Relaxed structures from a DFT study of SiH3 adsorbed on Si-terminated NiSi2(111) precovered with 3.3 acac per nm²

They can include metastable forms and reference structures, such as a clean host or a free molecule. Learned potentials proposed many of the starting structures, and made any amorphous part.

A slab (C25H38Ni48O10Si97), relaxed in rev-vdW-DF2 with the first 72 atoms held:
218
Lattice="13.3188 0 0 -6.6594 11.5344 0 0 0 30" pbc="T T F"
Si 2.22 0 6
Si 8.879 0 6
Si -1.11 1.922 6
Si 5.549 1.922 6
Si 2.22 3.845 6
Si 8.879 3.845 6
Si -1.11 5.767 6
Si 5.55 5.767 6
Si -4.44 7.69 6
Si 2.22 7.69 6
Si -1.11 9.612 6
Si 5.55 9.612 6
Ni 4.44 0 6.785
Ni 11.099 0 6.785
Ni 1.11 1.922 6.785
Ni 7.769 1.922 6.785
Ni -2.22 3.845 6.785
Ni 4.44 3.845 6.785
Ni 1.11 5.767 6.785
Ni 7.769 5.767 6.785
Ni -2.22 7.69 6.785
Ni 4.44 7.69 6.785
Ni -5.549 9.612 6.785
Ni 1.11 9.612 6.785
Si 0 0 7.57
Si 6.659 0 7.57
Si 3.33 1.922 7.57
Si 9.989 1.922 7.57
Si 0 3.845 7.57
Si 6.659 3.845 7.57
Si -3.33 5.767 7.57
Si 3.33 5.767 7.57
Si 0 7.69 7.57
Si 6.659 7.69 7.57
Si -3.33 9.612 7.57
Si 3.33 9.612 7.57
Si 4.44 0 9.139
Si 11.099 0 9.139
Si 1.11 1.922 9.139
Si 7.769 1.922 9.139
Si -2.22 3.845 9.139
Si 4.44 3.845 9.139
Si 1.11 5.767 9.139
Si 7.769 5.767 9.139
Si -2.22 7.69 9.139
Si 4.44 7.69 9.139
Si -5.549 9.612 9.139
Si 1.11 9.612 9.139
Ni 0 0 9.924
Ni 6.659 0 9.924
Ni 3.33 1.922 9.924
Ni 9.989 1.922 9.924
Ni 0 3.845 9.924
Ni 6.659 3.845 9.924
Ni -3.33 5.767 9.924
Ni 3.33 5.767 9.924
Ni 0 7.69 9.924
Ni 6.659 7.69 9.924
Ni -3.33 9.612 9.924
Ni 3.33 9.612 9.924
Si 2.22 0 10.709
Si 8.879 0 10.709
Si -1.11 1.922 10.709
Si 5.549 1.922 10.709
Si 2.22 3.845 10.709
Si 8.879 3.845 10.709
Si -1.11 5.767 10.709
Si 5.55 5.767 10.709
Si -4.44 7.69 10.709
Si 2.22 7.69 10.709
Si -1.11 9.612 10.709
Si 5.55 9.612 10.709
Si 0.018 0.02 12.293
Si 6.658 0.016 12.296
Si 3.337 1.929 12.287
Si 10.006 1.944 12.295
Si 0.008 3.854 12.3
Si 6.675 3.86 12.288
Si -3.324 5.779 12.293
Si 3.34 5.763 12.293
Si 0.002 7.695 12.298
Si 6.665 7.703 12.28
Si -3.338 9.621 12.291
Si 3.347 9.626 12.294
Ni 8.892 0.019 13.035
Ni -1.096 1.933 13.049
Ni 5.553 1.944 13.027
Ni 2.232 3.838 13.041
Ni -1.111 5.78 13.046
Ni 5.562 5.777 13.043
Ni 2.237 7.686 13.043
Ni 8.87 7.697 13.049
Ni -1.13 9.616 13.044
Ni 5.57 9.629 13.045
Ni 2.232 0.011 13.057
Ni 8.893 3.861 13.051
Si 1.105 9.617 13.745
Si 7.773 1.936 13.847
Si 1.112 5.754 13.83
Si 4.461 7.697 13.85
Si 4.446 0.028 13.889
Si 11.112 0.01 13.876
Si 1.119 1.923 13.902
Si -2.207 3.841 13.9
Si 4.451 3.858 13.887
Si 7.774 5.766 13.873
Si -2.238 7.685 13.879
Si -5.537 9.626 13.88
Si 5.557 1.968 15.445
Si 5.568 5.794 15.443
Si 2.252 0.016 15.492
Si 8.875 0.003 15.452
Si -1.083 1.922 15.489
Si 2.241 3.821 15.481
Si 8.904 3.857 15.487
Si -1.112 5.769 15.483
Si 2.233 7.679 15.473
Si 8.856 7.69 15.45
Si -1.131 9.594 15.475
Si 5.58 9.626 15.455
Ni 1.1 9.593 15.977
Ni 7.776 1.939 16.125
Ni 1.124 5.748 16.097
Ni 4.451 7.721 16.136
Ni 4.485 0.033 16.185
Ni 11.093 -0.001 16.16
Ni 1.141 1.903 16.197
Ni -2.193 3.831 16.199
Ni 4.467 3.892 16.182
Ni 7.771 5.767 16.164
Ni -2.269 7.677 16.17
Ni -5.525 9.631 16.174
Si 6.708 0.008 16.91
Si 0.008 7.687 16.86
Si 6.655 7.71 16.941
Si 3.306 9.627 16.936
Si 9.945 1.883 16.998
Si 6.731 3.821 17.036
Si 0.096 3.86 17.02
Si 9.973 5.681 17.046
Si 3.292 5.824 16.966
Si -3.305 9.686 17.006
Si 3.45 1.991 17.053
Si 6.599 11.478 17.051
H -4.223 7.7 18.132
H 1.969 0.527 18.229
H -1.245 2.199 18.234
H 5.415 5.56 18.157
O 0.738 11.175 18.459
O 2.854 9.537 18.612
O 3.12 6.104 18.748
O 9.743 1.722 18.779
O 0.374 3.92 18.829
O -3.37 9.898 18.822
O 3.682 2.086 18.863
O 6.978 3.821 18.865
O 9.727 5.436 18.885
O 6.465 11.252 18.87
C -1.462 2.565 19.239
C 5.258 5.343 19.213
C -4 7.701 19.197
Si -0.133 7.653 19.19
C 1.827 0.766 19.282
H -0.959 6.476 19.616
C 10.58 2.228 19.666
C -0.485 3.444 19.707
C 6.194 4.446 19.716
C 4 5.747 19.657
C 9.567 6.432 19.717
C -3.629 8.947 19.686
H -0.845 8.867 19.709
C 0.624 0.268 19.756
C 2.831 1.598 19.75
C 0.748 11.207 19.755
C 2.891 9.937 19.855
H 6.11 1.334 20.006
H 1.147 7.575 19.962
H 4.99 9.935 20.106
H -1.339 11.301 20.146
C 6.238 0.318 20.417
C 1.842 10.655 20.44
H 4.213 8.421 20.566
C 4.105 9.516 20.615
H 9.066 3.003 20.936
C 9.983 2.401 21.022
C -0.327 3.971 21.099
C 3.487 5.784 21.064
H 2.624 6.46 21.108
C -3.413 9.324 21.12
C 0.151 0.235 21.172
H 12.422 0.57 21.229
C 3.062 2.03 21.165
H 4.038 2.524 21.24
C 6.416 4.106 21.156
H 0.634 4.494 21.177
C 9.758 6.123 21.17
H -3.503 10.414 21.213
H 6.647 3.039 21.274
H -1.116 4.705 21.326
H 9.776 5.039 21.317
H 9.676 1.412 21.401
H 3.142 4.785 21.376
H -2.395 9.041 21.44
H 6.339 0.353 21.511
H 2.284 2.742 21.491
H 7.286 4.673 21.531
H -2.601 6.537 21.524
H 1.871 10.781 21.523
H 6.843 10.732 21.551
H 10.674 2.86 21.738
H 4.083 9.844 21.663
H 0.772 0.858 21.826
H 5.557 4.37 21.782
H 4.255 6.119 21.774
H 8.959 6.565 21.783
H -4.135 8.836 21.787
H 3.039 1.179 21.862
H -0.383 3.17 21.851

A slab (C25H38Ni48O10Si97), relaxed in rev-vdW-DF2 with the first 72 atoms held:
218
Lattice="13.3188 0 0 -6.6594 11.5344 0 0 0 30" pbc="T T F"
Si 2.22 0 6
Si 8.879 0 6
Si -1.11 1.922 6
Si 5.549 1.922 6
Si 2.22 3.845 6
Si 8.879 3.845 6
Si -1.11 5.767 6
Si 5.55 5.767 6
Si -4.44 7.69 6
Si 2.22 7.69 6
Si -1.11 9.612 6
Si 5.55 9.612 6
Ni 4.44 0 6.785
Ni 11.099 0 6.785
Ni 1.11 1.922 6.785
Ni 7.769 1.922 6.785
Ni -2.22 3.845 6.785
Ni 4.44 3.845 6.785
Ni 1.11 5.767 6.785
Ni 7.769 5.767 6.785
Ni -2.22 7.69 6.785
Ni 4.44 7.69 6.785
Ni -5.549 9.612 6.785
Ni 1.11 9.612 6.785
Si 0 0 7.57
Si 6.659 0 7.57
Si 3.33 1.922 7.57
Si 9.989 1.922 7.57
Si 0 3.845 7.57
Si 6.659 3.845 7.57
Si -3.33 5.767 7.57
Si 3.33 5.767 7.57
Si 0 7.69 7.57
Si 6.659 7.69 7.57
Si -3.33 9.612 7.57
Si 3.33 9.612 7.57
Si 4.44 0 9.139
Si 11.099 0 9.139
Si 1.11 1.922 9.139
Si 7.769 1.922 9.139
Si -2.22 3.845 9.139
Si 4.44 3.845 9.139
Si 1.11 5.767 9.139
Si 7.769 5.767 9.139
Si -2.22 7.69 9.139
Si 4.44 7.69 9.139
Si -5.549 9.612 9.139
Si 1.11 9.612 9.139
Ni 0 0 9.924
Ni 6.659 0 9.924
Ni 3.33 1.922 9.924
Ni 9.989 1.922 9.924
Ni 0 3.845 9.924
Ni 6.659 3.845 9.924
Ni -3.33 5.767 9.924
Ni 3.33 5.767 9.924
Ni 0 7.69 9.924
Ni 6.659 7.69 9.924
Ni -3.33 9.612 9.924
Ni 3.33 9.612 9.924
Si 2.22 0 10.709
Si 8.879 0 10.709
Si -1.11 1.922 10.709
Si 5.549 1.922 10.709
Si 2.22 3.845 10.709
Si 8.879 3.845 10.709
Si -1.11 5.767 10.709
Si 5.55 5.767 10.709
Si -4.44 7.69 10.709
Si 2.22 7.69 10.709
Si -1.11 9.612 10.709
Si 5.55 9.612 10.709
Si 0.001 0.014 12.287
Si 6.673 0.006 12.301
Si 3.327 1.934 12.294
Si 10.001 1.935 12.302
Si 0.005 3.857 12.3
Si 6.668 3.855 12.297
Si -3.319 5.784 12.29
Si 3.328 5.791 12.296
Si 0.007 7.703 12.289
Si 6.678 7.71 12.28
Si -3.324 9.631 12.285
Si 3.34 9.625 12.293
Ni 2.212 0.011 13.048
Ni 5.547 1.928 13.035
Ni 2.228 3.86 13.04
Ni 8.894 3.861 13.049
Ni -1.112 5.787 13.031
Ni 5.555 5.792 13.017
Ni -4.418 7.71 13.047
Ni -1.108 9.614 13.024
Ni 8.899 0.005 13.051
Ni -1.105 1.929 13.076
Ni 2.219 7.718 13.057
Ni 5.561 9.618 13.05
Si 7.776 1.925 13.819
Si 4.451 3.863 13.847
Si 1.106 5.782 13.849
Si 7.773 5.788 13.828
Si -2.219 11.53 13.846
Si 1.126 1.938 13.885
Si -2.202 3.866 13.876
Si -2.203 7.704 13.903
Si 4.436 7.698 13.855
Si -5.542 9.619 13.864
Si 1.096 9.633 13.896
Si 4.448 11.531 13.87
Si 5.554 5.79 15.408
Si -1.111 9.622 15.447
Si 2.211 0.006 15.468
Si 8.896 0.012 15.509
Si -1.094 1.925 15.51
Si 5.552 1.917 15.468
Si 2.245 3.866 15.486
Si 8.907 3.864 15.485
Si -1.103 5.791 15.46
Si -4.416 7.713 15.458
Si 2.208 7.733 15.502
Si 5.57 9.608 15.453
Ni 7.781 1.936 16.08
Ni 4.474 3.877 16.117
Ni 1.114 5.784 16.116
Ni 7.772 5.789 16.101
Ni 4.431 7.694 16.139
Ni -2.23 11.528 16.108
Ni 1.153 1.94 16.194
Ni -2.192 3.881 16.162
Ni -2.2 7.712 16.198
Ni -5.536 9.612 16.169
Ni 1.087 9.667 16.187
Ni 4.467 11.505 16.158
Si 9.993 1.942 16.908
Si 6.733 3.839 16.937
Si 6.657 7.679 16.868
Si 0.024 0.004 16.952
Si 3.407 1.951 16.954
Si 0.091 3.858 17.019
Si 3.288 5.796 16.976
Si 9.938 5.837 16.986
Si 0.087 7.682 17.021
Si 3.321 9.591 17.022
Si -3.353 9.676 17.026
Si 6.611 0.107 17.062
H -1.331 5.481 18.227
H 5.479 5.604 18.177
H -1.201 9.357 18.205
O 3.844 2.017 18.628
O 6.418 0.656 18.731
O 7.076 3.791 18.731
O 3.09 9.477 18.733
O 0.33 3.805 18.842
O 3.084 5.829 18.777
O 9.66 5.912 18.788
O 0.362 7.569 18.822
H 5.684 9.238 18.925
O -3.531 9.854 18.861
Si 10.224 1.546 19.197
C -1.536 5.117 19.235
C 5.276 5.18 19.161
C -1.399 9.013 19.222
H 11.685 1.524 19.54
H 9.65 0.234 19.604
H 1.655 0.571 19.626
C 6.247 4.286 19.614
C 3.98 5.366 19.62
C 3.633 1.337 19.741
C -0.55 4.257 19.707
C -2.818 5.43 19.678
H 7.505 7.099 19.687
C -0.479 8.083 19.693
C -2.643 9.396 19.712
C 5.126 8.806 19.76
C 3.767 8.934 19.753
C 5.984 0.419 19.944
H 7.777 8.822 19.927
H 1.741 2.263 20.095
H 9.573 2.571 20.081
C 2.231 1.292 20.241
C 4.689 0.717 20.405
C 7.368 7.924 20.41
H 0.842 10.531 20.358
H 2.164 7.762 20.45
C 5.903 8.059 20.74
C 2.87 8.497 20.859
C 0.336 11.364 20.869
C 6.422 3.81 21.017
C 3.466 5.005 20.975
C 9.939 5.231 21.049
H 7.779 0.574 21.094
H 7.405 3.332 21.116
C -0.395 3.758 21.107
H 3.496 3.911 21.112
H 2.427 5.343 21.065
H 8.902 5.582 21.076
H 0.273 6.684 21.119
C -0.369 7.572 21.097
C -3.074 9.294 21.141
H -0.648 2.686 21.155
H 2.29 9.363 21.211
H 2.172 0.976 21.292
H 5.656 3.053 21.255
H 9.954 4.162 21.316
H 7.91 7.68 21.331
H -3.935 9.948 21.321
H 4.47 0.373 21.417
H 0.658 3.855 21.413
H -3.389 8.265 21.373
H -1.353 7.313 21.509
H 6.319 4.641 21.73
H 3.444 8.07 21.687
H -1.023 4.306 21.816
H 4.078 5.475 21.757
H -2.795 5.767 21.813
O 5.467 7.493 21.759
H 0.069 8.339 21.756
H -2.254 9.558 21.822
H -0.108 11.024 21.816

A slab (C25H38Ni48O10Si97), relaxed in rev-vdW-DF2 with the first 72 atoms held:
218
Lattice="13.3188 0 0 -6.6594 11.5344 0 0 0 30" pbc="T T F"
Si 2.22 0 6
Si 8.879 0 6
Si -1.11 1.922 6
Si 5.549 1.922 6
Si 2.22 3.845 6
Si 8.879 3.845 6
Si -1.11 5.767 6
Si 5.55 5.767 6
Si -4.44 7.69 6
Si 2.22 7.69 6
Si -1.11 9.612 6
Si 5.55 9.612 6
Ni 4.44 0 6.785
Ni 11.099 0 6.785
Ni 1.11 1.922 6.785
Ni 7.769 1.922 6.785
Ni -2.22 3.845 6.785
Ni 4.44 3.845 6.785
Ni 1.11 5.767 6.785
Ni 7.769 5.767 6.785
Ni -2.22 7.69 6.785
Ni 4.44 7.69 6.785
Ni -5.549 9.612 6.785
Ni 1.11 9.612 6.785
Si 0 0 7.57
Si 6.659 0 7.57
Si 3.33 1.922 7.57
Si 9.989 1.922 7.57
Si 0 3.845 7.57
Si 6.659 3.845 7.57
Si -3.33 5.767 7.57
Si 3.33 5.767 7.57
Si 0 7.69 7.57
Si 6.659 7.69 7.57
Si -3.33 9.612 7.57
Si 3.33 9.612 7.57
Si 4.44 0 9.139
Si 11.099 0 9.139
Si 1.11 1.922 9.139
Si 7.769 1.922 9.139
Si -2.22 3.845 9.139
Si 4.44 3.845 9.139
Si 1.11 5.767 9.139
Si 7.769 5.767 9.139
Si -2.22 7.69 9.139
Si 4.44 7.69 9.139
Si -5.549 9.612 9.139
Si 1.11 9.612 9.139
Ni 0 0 9.924
Ni 6.659 0 9.924
Ni 3.33 1.922 9.924
Ni 9.989 1.922 9.924
Ni 0 3.845 9.924
Ni 6.659 3.845 9.924
Ni -3.33 5.767 9.924
Ni 3.33 5.767 9.924
Ni 0 7.69 9.924
Ni 6.659 7.69 9.924
Ni -3.33 9.612 9.924
Ni 3.33 9.612 9.924
Si 2.22 0 10.709
Si 8.879 0 10.709
Si -1.11 1.922 10.709
Si 5.549 1.922 10.709
Si 2.22 3.845 10.709
Si 8.879 3.845 10.709
Si -1.11 5.767 10.709
Si 5.55 5.767 10.709
Si -4.44 7.69 10.709
Si 2.22 7.69 10.709
Si -1.11 9.612 10.709
Si 5.55 9.612 10.709
Si 0.007 0.007 12.287
Si 6.669 0.013 12.299
Si 3.341 1.922 12.288
Si 10.006 1.944 12.295
Si 0.017 3.847 12.304
Si 6.665 3.865 12.3
Si -3.322 5.776 12.295
Si 3.337 5.763 12.296
Si 0.004 7.69 12.296
Si 6.666 7.703 12.285
Si -3.333 9.619 12.279
Si 3.351 9.617 12.293
Ni 2.219 0.001 13.044
Ni 8.909 0.012 13.028
Ni -1.093 1.925 13.039
Ni 5.556 1.936 13.033
Ni -1.105 5.769 13.047
Ni 5.549 5.793 13.037
Ni -4.437 7.701 13.037
Ni -1.125 9.613 13.047
Ni 5.561 9.618 13.047
Ni 2.243 3.826 13.056
Ni 8.886 3.861 13.053
Ni 2.236 7.69 13.053
Si 1.114 9.621 13.746
Si 7.777 1.924 13.84
Si 1.122 5.748 13.821
Si 4.434 0.02 13.853
Si 11.122 0.002 13.891
Si 1.118 1.91 13.904
Si -2.209 3.83 13.884
Si 4.47 3.859 13.89
Si 7.766 5.779 13.865
Si -2.231 7.672 13.858
Si 4.455 7.7 13.922
Si -5.544 9.612 13.863
Si -4.439 7.692 15.448
Si 2.246 11.527 15.45
Si -1.079 1.911 15.469
Si 5.573 1.938 15.477
Si 2.27 3.811 15.502
Si 8.886 3.855 15.496
Si -1.102 5.733 15.49
Si 5.555 5.809 15.469
Si 2.235 7.69 15.487
Si -1.157 9.59 15.46
Si 5.577 9.613 15.477
Si -4.422 11.521 15.452
Ni 1.082 9.619 15.975
Ni 4.446 0.01 16.136
Ni 7.785 1.903 16.108
Ni 1.142 5.728 16.084
Ni 7.764 5.789 16.135
Ni -5.525 9.609 16.15
Ni 1.146 1.894 16.198
Ni -2.198 3.811 16.168
Ni 4.511 3.874 16.184
Ni -2.252 7.635 16.157
Ni 4.437 7.722 16.236
Ni 4.46 11.526 16.191
Si 0.018 7.681 16.802
Si -3.308 9.595 16.944
Si 0.017 11.519 16.922
Si 9.943 1.882 16.994
Si 3.432 1.964 17.002
Si 0.083 3.841 17.011
Si 3.292 5.73 17.013
Si 9.96 5.691 17.018
Si 6.738 7.713 17.039
Si 3.286 9.648 16.968
Si 6.661 11.475 17.036
Si 6.774 3.833 17.05
H 12.079 2.101 18.247
H 2.264 0.162 18.295
H 5.391 6.035 18.257
O 2.379 9.811 18.509
O -0.08 11.354 18.623
O 7.277 3.695 18.727
O 9.813 5.348 18.727
O 9.695 1.733 18.792
O 3.632 2.151 18.79
O 0.305 3.94 18.829
O 3.035 5.591 18.814
O 6.958 7.834 18.878
O 6.586 11.123 18.86
Si -0.073 7.644 19.119
C 11.835 2.518 19.226
C 5.153 6.426 19.248
C 1.976 0.594 19.257
H -0.748 6.373 19.513
C 2.737 1.68 19.645
H -3.516 7.887 19.623
C 0.75 0.108 19.732
C 10.546 2.216 19.668
C -0.584 3.476 19.679
C 3.875 6.106 19.688
C 6.091 7.339 19.727
H -0.919 8.753 19.665
C 2.548 10.369 19.681
C 9.207 5.849 19.794
H 1.237 7.685 19.833
H 4.458 11.281 19.766
C 7.226 4.247 19.917
H 4.493 9.541 19.919
C 0.198 11.218 19.89
C 3.924 10.43 20.223
H 5.218 3.627 20.252
C 8.098 5.239 20.381
C -3.518 7.083 20.386
C 1.448 10.86 20.395
H 5.207 0.898 20.493
H 2.437 3.551 20.573
H -2.464 6.927 20.661
H -1.713 10.694 20.663
C 6.165 3.694 20.812
C -0.964 11.496 20.793
C 2.595 2.506 20.881
C 10.002 2.423 21.044
C -0.587 4.101 21.04
H 6.433 2.665 21.111
H 0.276 4.769 21.142
C 3.326 6.364 21.057
C 6.2 7.832 21.139
C 0.286 0.096 21.155
H 9.081 1.835 21.152
H 9.741 3.484 21.194
H -1.501 4.702 21.181
H 2.393 5.802 21.19
H 3.078 7.433 21.182
H 7.097 8.455 21.235
H -0.469 0.883 21.324
H -4.078 7.426 21.265
H 3.932 10.556 21.315
H 7.85 5.622 21.373
H 5.322 8.425 21.43
H 6.455 10.67 21.362
H 1.765 2.186 21.518
H 3.526 2.471 21.471
H 1.591 11.003 21.468
H 6.029 4.294 21.723
H 5.992 0.001 21.85
H 10.724 2.133 21.82
H -0.566 3.342 21.837
H 4.043 6.084 21.841
H 6.263 6.992 21.846
H 1.117 0.228 21.857
